Relaxed structures from a DFT study of an ordered monolayer of the carboxylic acid C12H24O3 (R-COOH → RCOO* + H*, R = 11-hydroxyundecyl, H* on a surface anion) on bare monoclinic HfO2(-111)

They can include metastable forms, forms that only their symmetry keeps from distorting, and reference structures, such as a clean host or a free molecule. Many lattices were held, and may come from another functional. Learned potentials proposed many of the starting structures, and made any amorphous part.

A slab (24 C, 48 H, 12 Hf and 30 O atoms), relaxed in rev-vdW-DF2 with the first 12 atoms held:
114
Lattice="6.2653 3.6776 0 -5.6051 3.6776 0 0 0 48" pbc="T T F"
O -3.946 3.174 1
O 4.985 4.093 1.448
O -1.22 4.177 1.553
Hf -2.428 2.306 1.904
O 2.559 4.306 1.949
O 1.771 1.988 2.135
Hf 3.791 2.556 2.16
Hf 0.645 3.773 2.445
Hf -5.026 3.994 2.425
O 0.221 5.776 2.943
O -0.571 2.208 3.154
O -3.358 3.061 3.492
O 3.736 2.906 4.126
O 1.034 3.855 4.504
O 0.228 0.267 4.74
Hf -0.12 5.71 5.055
O -1.39 4.098 5.205
Hf -0.282 2.26 5.287
Hf -3.333 3.498 5.479
O -2.213 1.678 5.573
Hf 2.787 3.778 5.749
O 1.78 1.827 6.009
O 1.642 5.602 6.274
O 4.462 2.853 6.629
O -0.238 2.691 7.331
O -2.981 3.623 7.662
O 2.418 3.663 7.862
Hf 1.454 1.718 8.118
O 0.189 0.133 8.269
Hf 1.969 5.671 8.42
Hf 4.509 3.291 8.648
O 0.015 5.074 8.692
Hf -1.255 3.47 8.959
O -2.286 1.585 9.076
O -2.435 5.363 9.433
O 0.485 2.507 9.783
H -2.663 5.34 10.485
O 1.751 6.147 10.499
H 0.478 2.264 10.726
O 5.225 3.214 10.717
O -1.433 3.452 11.175
C 0.713 6.45 11.193
O -2.896 5.033 11.85
C -2.101 4.066 12.083
H 1.129 4.111 12.543
H 2.615 5.047 12.594
C 0.819 6.247 12.681
C 1.604 4.981 13.033
H -4.94 3.464 13.093
H -0.2 6.237 13.101
H -1.548 1.532 13.335
H -0.079 2.503 13.418
C -1.912 3.66 13.535
C -1.096 2.404 13.839
H -2.921 3.581 13.978
H -1.46 4.537 14.037
H 2.041 2.616 14.409
H 3.508 3.581 14.48
C 1.691 4.747 14.537
C 2.489 3.498 14.904
H 0.672 4.67 14.964
H 2.145 5.631 15.025
H 5.599 3.707 15.329
H 0.81 0.997 15.365
C -1.011 2.17 15.354
C -0.215 0.934 15.778
H -2.036 2.094 15.767
H -0.568 3.064 15.833
H -2.706 4.809 16.339
C 2.577 3.27 16.412
H -1.22 5.759 16.373
C 3.366 2.021 16.803
H 1.555 3.203 16.832
H 3.034 4.158 16.892
C -0.14 0.76 17.298
H -3.942 3.239 17.317
H 0.835 5.972 17.298
H 0.319 1.66 17.748
H 5.099 4.389 17.71
C 1.3 6.874 17.739
H -1.843 3.35 18.234
H -0.348 4.282 18.269
C -2.14 5.491 18.313
H 2.446 1.765 18.743
C -1.366 4.232 18.703
H 3.94 2.698 18.775
H 1.676 4.558 19.218
H 3.177 5.478 19.217
C 1.393 6.7 19.257
H -4.397 3.914 19.708
C 2.165 5.445 19.664
H 0.372 6.653 19.684
H -0.999 1.86 20.14
H 0.511 2.775 20.096
C -1.261 4.014 20.213
C -0.488 2.741 20.568
H -2.274 3.979 20.653
H -0.774 4.887 20.684
H 2.399 3.081 21.037
H 3.977 3.863 21.052
C 2.291 5.232 21.175
C 2.969 3.901 21.51
H -3.422 2.397 21.631
H 1.282 5.248 21.634
C -0.304 2.545 22.068
H 0.149 0.608 22.19
O 0.595 1.455 22.38
H 0.15 3.438 22.523
H -1.276 2.392 22.572
H 2.525 1.715 23.015
C 3.075 3.583 23.002
O 3.354 2.197 23.229
H 2.142 3.881 23.521
H 3.896 4.147 23.477

A slab (24 C, 48 H, 12 Hf and 30 O atoms), relaxed in rev-vdW-DF2 with the first 12 atoms held:
114
Lattice="6.2653 3.6776 0 -5.6051 3.6776 0 0 0 48" pbc="T T F"
O -3.946 3.174 1
O 4.985 4.093 1.448
O -1.22 4.177 1.553
Hf -2.428 2.306 1.904
O 2.559 4.306 1.949
O 1.771 1.988 2.135
Hf 3.791 2.556 2.16
Hf 0.645 3.773 2.445
Hf -5.026 3.994 2.425
O 0.221 5.776 2.943
O -0.571 2.208 3.154
O -3.358 3.061 3.492
O 3.725 2.888 4.125
O 1.03 3.835 4.507
O 0.239 0.28 4.736
Hf -0.121 5.706 5.043
O -1.385 4.098 5.248
Hf -0.28 2.253 5.306
O -2.223 1.678 5.539
Hf -3.339 3.493 5.484
Hf 2.783 3.786 5.743
O 1.796 1.818 6.078
O 1.621 5.607 6.258
O 4.495 2.902 6.6
O -0.277 2.625 7.355
O -3.001 3.482 7.68
O 2.467 3.739 7.846
Hf 1.456 1.716 8.188
O 0.208 0.129 8.385
Hf 1.933 5.677 8.443
Hf 4.49 3.181 8.621
O 0.014 5.076 8.573
Hf -1.266 3.568 8.927
O -2.378 5.378 9.235
O 3.95 5.189 9.329
O 0.495 2.631 9.796
H -2.266 1.611 10.311
O 1.697 5.944 10.552
O 5.242 3.17 10.715
H 0.605 2.752 10.765
O -1.819 3.399 10.938
C 0.739 6.474 11.235
C -1.387 3.985 12.036
H 3.577 2.293 12.141
H -3.346 4.816 12.228
O -0.264 3.74 12.511
C -2.335 5.017 12.614
C 0.938 6.625 12.722
H -0.04 1.407 12.913
H -4.244 2.971 12.923
H 4.757 4.124 12.993
H 0.57 5.676 13.16
C -0.455 0.47 13.323
H 1.46 2.696 14.115
H 2.946 3.632 14.112
C -2.34 5.172 14.132
H -1.302 5.233 14.504
C 2.473 2.733 14.555
H -2.775 4.269 14.598
C -0.414 0.525 14.851
H -2.172 1.773 14.961
H -0.656 2.667 14.982
H 0.635 0.535 15.204
H 5.4 3.285 15.274
C -1.146 1.76 15.381
H 0.623 4.198 15.982
H 2.154 5.07 16.046
C 2.363 2.915 16.067
H 1.85 2.039 16.508
H 3.376 2.923 16.517
C 1.621 4.193 16.462
C -1.235 1.851 16.905
H -2.949 3.171 16.902
H -1.401 4.007 17.003
H -0.218 1.816 17.341
H 4.504 4.64 17.302
C -1.949 3.121 17.376
H -0.231 5.71 17.864
C 1.46 4.365 17.972
H 1.328 6.525 17.972
H 0.9 3.503 18.383
C 0.756 5.663 18.366
H 2.456 4.326 18.454
H -3.789 4.589 18.84
C -2.11 3.224 18.892
H -2.224 5.383 18.983
H -2.683 2.352 19.258
C -2.804 4.512 19.34
H -1.116 3.155 19.376
H 4.522 3.537 19.705
H -0.171 0.632 19.893
C 0.561 5.824 19.875
C 5.483 3.461 20.252
H -0.029 4.975 20.267
H 1.541 5.754 20.385
H 0.976 2.382 20.804
H 2.577 3.109 20.925
C -2.995 4.621 20.855
H -3.607 3.772 21.213
C 1.965 2.262 21.285
H -2.012 4.515 21.354
H 3.672 5.073 21.366
C 5.216 3.606 21.751
H -1.075 2.094 21.987
C -1.76 1.234 22.077
H 4.591 2.766 22.1
H 0.553 7.214 22.324
C 1.803 2.382 22.799
H 1.068 1.642 23.162
O 1.332 3.673 23.198
H 2.764 2.152 23.3
H 2.13 4.231 23.351
O 3.957 4.855 23.418
H -2.153 2.03 23.863

A slab (12 C, 24 H, 12 Hf and 27 O atoms), relaxed in rev-vdW-DF2 with the first 12 atoms held:
75
Lattice="6.2653 3.6776 0 -5.6051 3.6776 0 0 0 48" pbc="T T F"
O -3.946 3.174 1
O 4.985 4.093 1.448
O -1.22 4.177 1.553
Hf -2.428 2.306 1.904
O 2.559 4.306 1.949
O 1.771 1.988 2.135
Hf 3.791 2.556 2.16
Hf 0.645 3.773 2.445
Hf -5.026 3.994 2.425
O 0.221 5.776 2.943
O -0.571 2.208 3.154
O -3.358 3.061 3.492
O 3.731 2.899 4.126
O 1.034 3.855 4.503
O 0.228 0.272 4.74
Hf -0.109 5.703 5.03
O -1.388 4.099 5.208
Hf -0.287 2.261 5.315
Hf -3.339 3.505 5.489
O -2.218 1.673 5.577
Hf 2.76 3.786 5.745
O 1.781 1.821 6.045
O 1.625 5.614 6.287
O 4.481 2.859 6.598
O -0.219 2.738 7.34
O -2.991 3.581 7.651
O 2.403 3.68 7.83
Hf 1.485 1.724 8.195
O -5.385 3.806 8.437
Hf 4.502 3.219 8.541
Hf 2.036 5.674 8.459
Hf -1.266 3.531 8.943
O 0.1 5.11 8.864
O -2.204 1.503 9.006
O -2.345 5.39 9.286
O 0.465 2.577 9.852
O 2.238 6.306 10.52
H 0.342 2.089 10.686
O -1.917 3.204 11.053
C -3.017 2.62 11.314
H 3.696 3.701 11.416
H 5.044 4.439 12.312
C 3.971 4.174 12.378
H -0.9 5.213 12.43
C 3.146 5.465 12.565
H 2.09 5.214 12.742
H -2.727 2.348 13.428
H 2.712 2.769 13.422
H -0.16 2.998 13.432
C -0.871 5.674 13.435
C 3.744 3.159 13.497
H 0.155 6.069 13.569
H -2.173 4.213 14.341
H 0.565 0.761 14.421
C -0.151 3.441 14.448
H 3.81 3.657 14.484
C -1.147 4.6 14.487
H 0.873 3.828 14.607
H -1.457 1.951 15.337
H 1.9 5.878 15.331
C 0.567 1.203 15.438
C -0.437 2.353 15.482
H -1.142 5.06 15.496
H 1.587 1.602 15.594
H 5.511 3.414 16.325
C 1.926 6.292 16.356
H -0.437 2.8 16.497
H -3.308 2.971 16.527
C -5.324 3.779 16.462
O 2.575 4.105 17.084
H 0.594 4.8 17.177
C 1.628 5.166 17.328
H 0.316 0.532 17.482
H 2.347 3.348 17.653
H 1.712 5.526 18.372

A slab (12 C, 24 H, 12 Hf and 27 O atoms), relaxed in rev-vdW-DF2 with the first 12 atoms held:
75
Lattice="6.2653 3.6776 0 -5.6051 3.6776 0 0 0 48" pbc="T T F"
O -3.946 3.174 1
O 4.985 4.093 1.448
O -1.22 4.177 1.553
Hf -2.428 2.306 1.904
O 2.559 4.306 1.949
O 1.771 1.988 2.135
Hf 3.791 2.556 2.16
Hf 0.645 3.773 2.445
Hf -5.026 3.994 2.425
O 0.221 5.776 2.943
O -0.571 2.208 3.154
O -3.358 3.061 3.492
O 3.732 2.901 4.126
O 1.035 3.856 4.503
O 0.229 0.273 4.741
Hf -0.109 5.704 5.029
O -1.388 4.1 5.204
Hf -0.286 2.262 5.313
Hf -3.338 3.505 5.488
O -2.218 1.674 5.579
Hf 2.76 3.788 5.744
O 1.781 1.822 6.044
O 1.626 5.616 6.288
O 4.48 2.858 6.597
O -0.218 2.747 7.339
O -2.985 3.58 7.653
O 2.405 3.687 7.828
Hf 1.487 1.726 8.191
O -5.381 3.804 8.425
Hf 4.505 3.224 8.537
Hf 2.04 5.678 8.462
Hf -1.26 3.543 8.943
O 0.104 5.119 8.876
O -2.2 1.5 9.02
O -2.345 5.401 9.281
O 0.457 2.57 9.827
O -3.989 2.642 10.527
H 0.385 2.174 10.712
O -1.885 3.221 11.06
H 2.392 3.626 11.215
C -2.936 2.532 11.259
H 1.465 1.388 12.195
C 2.286 4.089 12.213
H 1.273 4.531 12.228
H 4.352 4.765 12.405
C 3.333 5.19 12.375
H 0.333 2.393 13.139
C 1.335 1.918 13.16
H 3.406 2.531 13.213
H -3.059 2.046 13.336
C 2.407 3.004 13.281
H 0.947 6.699 13.25
C -5.328 3.525 14.237
C 1.395 0.89 14.291
H 2.346 3.463 14.288
H 5.565 4.044 14.287
H -3.228 4.062 14.26
H -0.087 4.628 14.28
H -1.044 2.536 15.181
H 1.359 1.415 15.265
C -0.109 5.118 15.274
H -1.092 5.628 15.328
H 1.992 5.635 15.312
C 1.015 6.152 15.349
C -1.143 2.989 16.187
H -2.138 3.466 16.22
H 4.434 4.05 16.185
H 0.993 6.651 16.338
H 0.946 3.567 16.358
C -0.051 4.047 16.365
O 4.171 4.539 16.987
C -1.106 1.879 17.23
H -0.093 1.431 17.282
H -0.15 4.528 17.356
H -1.338 2.278 18.229

A slab (12 C, 24 H, 12 Hf and 27 O atoms), relaxed in rev-vdW-DF2 with the first 12 atoms held:
75
Lattice="6.2653 3.6776 0 -5.6051 3.6776 0 0 0 48" pbc="T T F"
O -3.946 3.174 1
O 4.985 4.093 1.448
O -1.22 4.177 1.553
Hf -2.428 2.306 1.904
O 2.559 4.306 1.949
O 1.771 1.988 2.135
Hf 3.791 2.556 2.16
Hf 0.645 3.773 2.445
Hf -5.026 3.994 2.425
O 0.221 5.776 2.943
O -0.571 2.208 3.154
O -3.358 3.061 3.492
O 3.738 2.925 4.135
O 1.041 3.853 4.502
O 0.232 0.272 4.738
Hf -0.128 5.708 5.066
O -1.4 4.105 5.173
Hf -0.276 2.26 5.265
Hf -3.345 3.507 5.475
O -2.205 1.683 5.596
Hf 2.788 3.779 5.774
O 1.783 1.836 6.048
O 1.633 5.595 6.282
O 4.463 2.842 6.664
O -0.184 2.817 7.264
O -3.006 3.602 7.601
O 2.43 3.702 7.916
Hf 1.496 1.742 8.181
O 0.192 0.182 8.274
Hf 2.006 5.719 8.438
Hf 4.493 3.273 8.705
Hf -1.252 3.529 8.772
O 0.092 5.105 8.79
O -2.256 1.651 9.108
O -2.365 5.321 9.314
O 0.287 2.487 9.857
H -0.062 1.71 10.351
O 1.832 6.255 10.53
O 5.323 3.336 10.778
C 0.693 6.257 11.124
H 1.734 3.784 11.322
H -0.516 4.841 12.104
H 2.348 1.546 12.208
C 1.565 4.191 12.332
C 0.492 5.275 12.251
H 2.525 4.634 12.65
H 0.206 2.621 12.93
C 2.228 1.923 13.244
H -2.561 2.918 13.175
H 0.418 5.851 13.193
C 1.181 3.037 13.255
H 3.211 2.348 13.525
H -4.699 4.02 13.895
C -2.665 3.336 14.197
C -3.717 4.444 14.182
H 4.441 4.361 14.184
H 1.026 3.399 14.291
H -1.678 3.766 14.452
H 2.293 5.446 14.933
H -0.507 5.794 15.126
H 1.752 1.159 15.21
C -2.988 2.209 15.178
C 4.331 4.78 15.204
H -0.949 1.538 15.459
H 2.988 3.254 15.941
H -3.1 2.63 16.197
C 3.993 3.651 16.18
C -0.587 6.195 16.152
H 0.415 6.575 16.42
H -1.948 4.655 16.82
O 0.053 4.018 16.915
C -0.944 5.047 17.076
H 3.916 4.064 17.205
H -0.207 3.245 17.448
H -0.974 5.395 18.128
